Relaxed crystal structures

TmCrO3 (Pnma), relaxed in r2SCAN+U:
{"group": "Pnma", "cell": {"a": 5.502, "b": 7.475, "c": 5.168}, "sites": [["Tm", "4c", 0.072, 0.25, 0.479], ["Cr", "4a", 0, 0, 0], ["O", "4c", 0.4576, 0.25, 0.6171], ["O", "8d", 0.1955, 0.559, 0.6897]]}

BiCrO3 (R3c), relaxed in r2SCAN:
{"group": "R3c", "cell": {"a": 5.515, "c": 13.563}, "sites": [["Bi", "6a", 0, 0, 0], ["Cr", "6a", 0, 0, 0.2224], ["O", "18b", 0.443, 0.0162, 0.9622]]}

CrAsO4 (I41md), relaxed in PBE0:
{"group": "I4_1md", "cell": {"a": 6.255, "c": 5.818}, "sites": [["Cr", "4a", 0, 0, 0], ["As", "4a", 0, 0, 0.5169], ["O", "8b", 0, 0.3096, 0.9909], ["O", "8b", 0, 0.3098, 0.5242]]}

CrAsO4 (P21/c), relaxed in r2SCAN+U:
{"group": "P2_1/c", "cell": {"a": 5.859, "b": 4.439, "c": 5.278, "beta": 123.56}, "sites": [["Cr", "2a", 0, 0, 0], ["As", "2b", 0.5, 0, 0], ["O", "4e", 0.1729, 0.3244, 0.3058], ["O", "4e", 0.6432, 0.2889, 0.315]]}
